Relaxed structures from a DFT study of AlClF adsorbed on Al/Ir-terminated IrAl(110)

They can include metastable forms and reference structures, such as a clean host or a free molecule. Learned potentials proposed many of the starting structures, and made any amorphous part.

A slab (Al33ClFIr32), relaxed in rev-vdW-DF2 with the first 32 atoms held:
67
Lattice="10.4141 0 0 -3.4714 9.8185 0 0 0 22.5" pbc="T T F"
Ir 0.868 1.227 6
Al 3.471 1.227 6
Ir 6.075 1.227 6
Al 8.678 1.227 6
Al 0 3.682 6
Ir 2.603 3.682 6
Al 5.207 3.682 6
Ir 7.81 3.682 6
Ir -0.868 6.136 6
Al 1.736 6.136 6
Ir 4.339 6.136 6
Al 6.943 6.136 6
Al -1.736 8.591 6
Ir 0.868 8.591 6
Al 3.471 8.591 6
Ir 6.075 8.591 6
Al 0 0 8.126
Ir 2.603 0 8.126
Al 5.207 0 8.126
Ir 7.81 0 8.126
Ir -0.868 2.455 8.126
Al 1.736 2.455 8.126
Ir 4.339 2.455 8.126
Al 6.943 2.455 8.126
Al -1.736 4.909 8.126
Ir 0.868 4.909 8.126
Al 3.471 4.909 8.126
Ir 6.075 4.909 8.126
Ir -2.603 7.364 8.126
Al 0 7.364 8.126
Ir 2.603 7.364 8.126
Al 5.207 7.364 8.126
Ir 0.872 1.225 10.194
Ir 6.066 1.238 10.212
Ir 2.612 3.675 10.199
Ir 7.798 3.687 10.212
Ir -0.872 6.14 10.198
Ir 4.349 6.131 10.199
Ir 0.863 8.594 10.198
Ir 6.079 8.588 10.194
Al 3.468 1.22 10.267
Al 8.674 1.231 10.281
Al -0.001 3.685 10.254
Al 5.214 3.677 10.309
Al 1.733 6.138 10.272
Al 6.949 6.142 10.267
Al -1.737 8.592 10.275
Al 3.468 8.591 10.254
Ir 2.605 0.008 12.277
Ir -0.834 2.471 12.262
Ir 4.338 2.465 12.341
Ir 0.844 4.903 12.265
Ir 6.064 4.907 12.341
Ir 2.602 7.389 12.265
Ir 7.804 7.36 12.277
Ir 4.335 9.781 12.262
Al 5.208 0.029 12.539
Al 10.407 0.005 12.498
Al 3.423 4.944 12.454
Al 8.651 4.899 12.539
Al 0.002 7.362 12.511
Al 1.762 2.468 12.555
Al 5.203 7.335 12.555
Al 7.051 2.378 12.731
Al 5.294 3.621 14.375
F 6.757 2.585 14.62
Cl 4.463 4.211 16.216

A slab (Al33ClFIr32), relaxed in rev-vdW-DF2 with the first 32 atoms held:
67
Lattice="10.4141 0 0 -3.4714 9.8185 0 0 0 22.5" pbc="T T F"
Ir 0.868 1.227 6
Al 3.471 1.227 6
Ir 6.075 1.227 6
Al 8.678 1.227 6
Al 0 3.682 6
Ir 2.603 3.682 6
Al 5.207 3.682 6
Ir 7.81 3.682 6
Ir -0.868 6.136 6
Al 1.736 6.136 6
Ir 4.339 6.136 6
Al 6.943 6.136 6
Al -1.736 8.591 6
Ir 0.868 8.591 6
Al 3.471 8.591 6
Ir 6.075 8.591 6
Al 0 0 8.126
Ir 2.603 0 8.126
Al 5.207 0 8.126
Ir 7.81 0 8.126
Ir -0.868 2.455 8.126
Al 1.736 2.455 8.126
Ir 4.339 2.455 8.126
Al 6.943 2.455 8.126
Al -1.736 4.909 8.126
Ir 0.868 4.909 8.126
Al 3.471 4.909 8.126
Ir 6.075 4.909 8.126
Ir -2.603 7.364 8.126
Al 0 7.364 8.126
Ir 2.603 7.364 8.126
Al 5.207 7.364 8.126
Ir 0.872 1.224 10.194
Ir 6.07 1.231 10.198
Ir 2.608 3.679 10.194
Ir 7.801 3.692 10.213
Ir -0.881 6.142 10.212
Ir 4.347 6.129 10.2
Ir 0.863 8.595 10.198
Ir 6.085 8.586 10.2
Al 3.47 1.228 10.277
Al 8.675 1.227 10.255
Al -0.003 3.684 10.277
Al 5.204 3.676 10.271
Al 1.735 6.14 10.254
Al 6.947 6.133 10.308
Al -1.732 8.596 10.271
Al 3.467 8.594 10.271
Ir 7.807 0.025 12.265
Ir 9.542 2.417 12.259
Ir 4.341 2.464 12.279
Ir 0.902 4.926 12.259
Ir 6.084 4.921 12.348
Ir 2.578 7.359 12.265
Ir 7.804 7.351 12.348
Ir -0.876 9.814 12.279
Al 1.729 2.459 12.495
Al 6.94 2.479 12.544
Al -0.024 7.357 12.544
Al 5.154 7.402 12.452
Al 1.737 9.817 12.514
Al 3.501 4.926 12.557
Al 6.937 9.785 12.558
Al -1.652 4.851 12.662
Al 6.955 6.128 14.403
Cl 8.646 4.926 15.218
F 6.044 6.777 15.639

A slab (Al33ClFIr32), relaxed in rev-vdW-DF2 with the first 32 atoms held:
67
Lattice="10.4141 0 0 -3.4714 9.8185 0 0 0 22.5" pbc="T T F"
Ir 0.868 1.227 6
Al 3.471 1.227 6
Ir 6.075 1.227 6
Al 8.678 1.227 6
Al 0 3.682 6
Ir 2.603 3.682 6
Al 5.207 3.682 6
Ir 7.81 3.682 6
Ir -0.868 6.136 6
Al 1.736 6.136 6
Ir 4.339 6.136 6
Al 6.943 6.136 6
Al -1.736 8.591 6
Ir 0.868 8.591 6
Al 3.471 8.591 6
Ir 6.075 8.591 6
Al 0 0 8.126
Ir 2.603 0 8.126
Al 5.207 0 8.126
Ir 7.81 0 8.126
Ir -0.868 2.455 8.126
Al 1.736 2.455 8.126
Ir 4.339 2.455 8.126
Al 6.943 2.455 8.126
Al -1.736 4.909 8.126
Ir 0.868 4.909 8.126
Al 3.471 4.909 8.126
Ir 6.075 4.909 8.126
Ir -2.603 7.364 8.126
Al 0 7.364 8.126
Ir 2.603 7.364 8.126
Al 5.207 7.364 8.126
Ir 0.888 1.21 10.216
Ir 6.053 1.249 10.209
Ir 2.632 3.669 10.208
Ir 7.812 3.682 10.2
Ir -0.872 6.138 10.192
Ir 4.339 6.138 10.2
Ir 0.844 8.604 10.216
Ir 6.078 8.588 10.192
Al 3.465 1.218 10.293
Al 8.675 1.227 10.265
Al 0.002 3.682 10.276
Al 5.222 3.702 10.282
Al 1.736 6.133 10.265
Al 6.941 6.134 10.262
Al -1.744 8.579 10.3
Al 3.471 8.593 10.276
Ir 7.824 0.008 12.27
Ir 9.539 2.439 12.275
Ir 0.871 4.925 12.27
Ir 6.092 4.934 12.283
Ir 7.781 7.322 12.282
Ir 2.591 7.351 12.275
Ir 4.328 2.439 12.367
Al 1.706 2.507 12.44
Ir -0.873 9.81 12.365
Al 1.794 9.808 12.443
Al 6.94 2.46 12.521
Al -1.721 4.889 12.544
Al 3.478 4.909 12.52
Al -0.018 7.333 12.49
Al 5.184 7.371 12.544
Al 6.919 9.791 12.488
Al 3.989 1.97 14.656
Cl 2.702 0.169 14.979
F 4.408 2.569 16.144

A slab (Al33ClFIr32), relaxed in rev-vdW-DF2 with the first 32 atoms held:
67
Lattice="10.4141 0 0 -3.4714 9.8185 0 0 0 22.5" pbc="T T F"
Ir 0.868 1.227 6
Al 3.471 1.227 6
Ir 6.075 1.227 6
Al 8.678 1.227 6
Al 0 3.682 6
Ir 2.603 3.682 6
Al 5.207 3.682 6
Ir 7.81 3.682 6
Ir -0.868 6.136 6
Al 1.736 6.136 6
Ir 4.339 6.136 6
Al 6.943 6.136 6
Al -1.736 8.591 6
Ir 0.868 8.591 6
Al 3.471 8.591 6
Ir 6.075 8.591 6
Al 0 0 8.126
Ir 2.603 0 8.126
Al 5.207 0 8.126
Ir 7.81 0 8.126
Ir -0.868 2.455 8.126
Al 1.736 2.455 8.126
Ir 4.339 2.455 8.126
Al 6.943 2.455 8.126
Al -1.736 4.909 8.126
Ir 0.868 4.909 8.126
Al 3.471 4.909 8.126
Ir 6.075 4.909 8.126
Ir -2.603 7.364 8.126
Al 0 7.364 8.126
Ir 2.603 7.364 8.126
Al 5.207 7.364 8.126
Ir 0.86 1.235 10.2
Ir 6.088 1.222 10.212
Ir 2.599 3.684 10.194
Ir 7.819 3.672 10.212
Ir -0.863 6.133 10.198
Ir 4.335 6.14 10.194
Ir 0.873 8.588 10.198
Ir 6.064 8.597 10.2
Al 3.472 1.224 10.255
Al 8.674 1.231 10.308
Al 0.003 3.688 10.271
Al 5.21 3.68 10.278
Al 1.736 6.136 10.276
Al 6.946 6.137 10.255
Al -1.732 8.588 10.272
Al 3.467 8.586 10.271
Ir 2.629 0.005 12.265
Ir 7.818 0.012 12.347
Ir 4.305 2.438 12.26
Ir 9.537 2.444 12.347
Ir 0.865 4.9 12.279
Ir 6.079 4.946 12.259
Ir 7.813 7.338 12.265
Ir 2.611 7.368 12.279
Al -3.419 9.781 12.45
Al 5.231 0.007 12.544
Al 3.477 4.905 12.495
Al 8.679 4.884 12.544
Al -0.002 7.365 12.514
Al 1.706 2.439 12.557
Al 5.212 7.397 12.557
Al 6.86 2.513 12.666
Al 8.672 1.233 14.403
Cl 6.981 2.423 15.229
F 9.592 0.583 15.632
